Relaxed structures from a DFT study of Cu substituting for Si at the (110) twin boundary in MnP-type NiSi

They can include metastable forms and reference structures, such as a clean host or a free molecule. Learned potentials proposed many of the starting structures, and made any amorphous part.

A bicrystal and its third vector (CuNi72Si71), relaxed in r2SCAN:
144
Lattice="5.5689 6.1081 0.0049 -5.5689 6.1081 0.0021 0.0065 0.0144 24.997" pbc="T T T"
Ni -0.309 5.511 0.002
Ni -0.309 11.621 0.01
Si -0.962 3.292 0.403
Si -0.96 9.401 0.413
Si -1.758 6.992 0.973
Si 3.81 6.992 0.973
Ni 0.388 1.602 1.335
Ni -2.457 4.815 1.297
Ni 3.113 4.814 1.303
Ni 0.388 7.709 1.337
Si -4.616 5.452 1.924
Si 0.955 5.452 1.929
Si 1.889 3.066 2.239
Si 1.89 9.175 2.238
Ni -0.347 3.748 2.722
Ni -0.346 9.854 2.732
Ni -3.112 6.886 2.861
Ni 2.458 6.886 2.861
Si -0.905 1.523 3.267
Si -0.907 7.629 3.272
Si -1.851 5.154 3.627
Si 3.721 5.154 3.631
Ni -2.439 2.931 4.189
Ni -5.223 5.912 4.152
Ni 0.347 5.912 4.157
Ni -2.44 9.038 4.197
Si 0.942 3.653 4.645
Si 0.943 9.763 4.647
Si -3.717 7.334 5.088
Si 1.859 7.333 5.087
Ni -0.34 1.952 5.527
Ni -0.341 8.063 5.526
Ni -3.123 5.076 5.57
Ni 2.45 5.076 5.569
Si -0.929 5.796 6.057
Si 4.645 5.791 6.069
Si -1.854 3.359 6.451
Si -1.854 9.469 6.464
Ni 0.338 4.077 6.936
Ni 0.339 10.181 6.948
Ni -2.447 7.199 6.989
Ni 3.131 7.198 6.997
Si 0.935 7.93 7.434
Si 0.924 1.831 7.459
Si -3.736 5.504 7.866
Si 1.836 5.496 7.856
Ni -0.344 6.226 8.319
Ni 5.224 6.238 8.335
Ni 2.442 3.241 8.363
Ni 2.448 9.354 8.356
Si -0.916 3.995 8.889
Si -0.929 10.128 8.911
Si -1.872 7.636 9.235
Si 3.689 7.64 9.279
Ni 0.318 8.38 9.639
Ni 0.336 2.271 9.708
Ni 3.111 5.43 9.726
Ni -2.43 5.41 9.76
Si -4.7 6.076 10.297
Si 0.916 6.085 10.276
Si 1.896 3.728 10.604
Si 1.843 9.829 10.57
Ni -0.305 4.294 11.205
Ni -3.143 7.526 11.154
Ni 2.318 7.649 11.15
Ni -0.265 10.39 11.23
Si -1.023 8.259 11.545
Si -1.084 2.071 11.593
Si -1.793 5.84 12.066
Cu 3.732 5.902 12.188
Ni 0.422 0.657 12.514
Ni 3.089 3.548 12.529
Ni -2.455 3.656 12.499
Ni 0.326 6.7 12.499
Si 0.962 2.837 12.886
Si 0.962 8.933 12.897
Si -3.79 5.24 13.446
Si 1.803 5.234 13.377
Ni -0.368 4.523 13.814
Ni -3.073 7.418 13.819
Ni -0.347 10.611 13.849
Ni 2.44 7.467 13.853
Si 4.63 6.779 14.335
Si -0.917 6.779 14.419
Si -1.868 3.07 14.736
Si -1.859 9.162 14.741
Ni 0.351 2.374 15.202
Ni 0.36 8.489 15.24
Ni 3.13 5.349 15.282
Ni -2.431 5.358 15.339
Si 0.926 4.614 15.729
Si 0.932 10.718 15.755
Si -3.705 7.087 16.114
Si 1.877 7.073 16.118
Ni -0.323 6.328 16.649
Ni 5.235 6.328 16.611
Ni 2.449 3.208 16.669
Ni 2.455 9.311 16.687
Si -0.922 2.468 17.122
Si -0.936 8.581 17.142
Si 3.725 4.917 17.537
Si -1.835 4.908 17.557
Ni 0.357 4.173 18.002
Ni 0.354 10.279 18.007
Ni -2.437 7.158 18.064
Ni 3.141 7.161 18.061
Si -4.637 6.439 18.534
Si 0.947 6.442 18.544
Si 1.868 2.77 18.931
Si 1.87 8.877 18.94
Ni -0.324 2.052 19.423
Ni -0.323 8.157 19.431
Ni -3.113 5.038 19.466
Ni 2.461 5.037 19.467
Si -0.914 4.308 19.908
Si -0.917 10.416 19.911
Si -1.83 6.735 20.358
Si 3.74 6.738 20.355
Ni -2.425 2.888 20.839
Ni -5.213 6.015 20.797
Ni 0.359 6.014 20.806
Ni -2.426 8.994 20.839
Si 0.948 2.129 21.368
Si 0.948 8.237 21.371
Si -3.679 4.607 21.722
Si 1.894 4.605 21.726
Ni -0.314 3.861 22.134
Ni -0.316 9.969 22.139
Ni -3.119 6.831 22.273
Ni 2.451 6.83 22.273
Si -0.883 6.149 22.764
Si 4.688 6.149 22.76
Si -1.817 2.427 23.066
Si -1.819 8.537 23.07
Ni 0.341 1.789 23.696
Ni -2.384 4.684 23.657
Ni 3.186 4.684 23.663
Ni 0.339 7.897 23.698
Si 1.04 3.966 24.026
Si 1.038 10.075 24.025
Si -3.733 6.375 24.592
Si 1.837 6.375 24.59
Ni -3.08 8.595 24.993
Ni 2.487 8.594 24.991

A bicrystal and its third vector (CuNi36Si35), relaxed in r2SCAN:
72
Lattice="5.5689 0 0.0039 0 6.1081 0.0039 0.0174 0.0162 24.9661" pbc="T T T"
Ni 5.258 5.519 0.007
Si 4.606 3.3 0.411
Si 3.807 0.89 0.971
Ni 0.384 1.608 1.335
Ni 3.11 4.82 1.303
Si 0.951 5.459 1.929
Si 1.886 3.072 2.238
Ni 5.219 3.754 2.73
Ni 2.454 0.785 2.86
Si 4.66 1.528 3.271
Si 3.714 5.159 3.631
Ni 3.126 2.936 4.195
Ni 0.342 5.917 4.158
Si 0.938 3.658 4.648
Si 1.851 1.23 5.086
Ni 5.225 1.955 5.527
Ni 2.445 5.079 5.57
Si 4.638 5.798 6.068
Si 3.715 3.366 6.463
Ni 0.334 4.08 6.94
Ni 3.123 1.097 6.987
Si 0.926 1.837 7.452
Si 1.825 5.507 7.852
Ni 5.222 0.135 8.327
Ni 2.444 3.253 8.358
Si 4.648 4.026 8.917
Si 3.697 1.543 9.252
Ni 0.322 2.282 9.671
Ni 3.104 5.445 9.706
Si 0.881 6.074 10.304
Si 1.899 3.752 10.59
Ni 2.347 1.523 11.099
Ni 5.312 4.24 11.225
Si 4.503 2.058 11.584
Cu 3.755 5.897 12.162
Ni 0.44 0.651 12.502
Ni 3.113 3.559 12.519
Si 0.975 2.836 12.866
Si 1.819 5.234 13.355
Ni 2.481 1.356 13.848
Ni 5.24 4.508 13.819
Si 4.657 0.67 14.318
Si 3.734 3.063 14.723
Ni 0.369 2.371 15.197
Ni 3.154 5.35 15.264
Si 0.952 4.614 15.706
Si 1.893 0.969 16.09
Ni 5.26 0.223 16.591
Ni 2.471 3.213 16.649
Si 4.661 2.47 17.109
Si 3.749 4.92 17.508
Ni 3.155 1.056 18.037
Ni 0.374 4.177 17.975
Si 0.957 0.337 18.502
Si 1.885 2.774 18.904
Ni 5.264 2.054 19.4
Ni 2.476 5.039 19.434
Si 4.672 4.314 19.877
Si 3.756 0.632 20.323
Ni 3.162 2.895 20.808
Ni 0.375 6.021 20.772
Si 0.966 2.136 21.338
Si 1.911 4.614 21.694
Ni 5.273 3.87 22.105
Ni 2.469 0.73 22.24
Si 4.705 0.049 22.73
Si 3.77 2.437 23.038
Ni 3.204 4.692 23.632
Ni 0.359 1.797 23.665
Si 1.057 3.976 23.994
Si 1.857 0.277 24.558
Ni 2.507 2.497 24.959
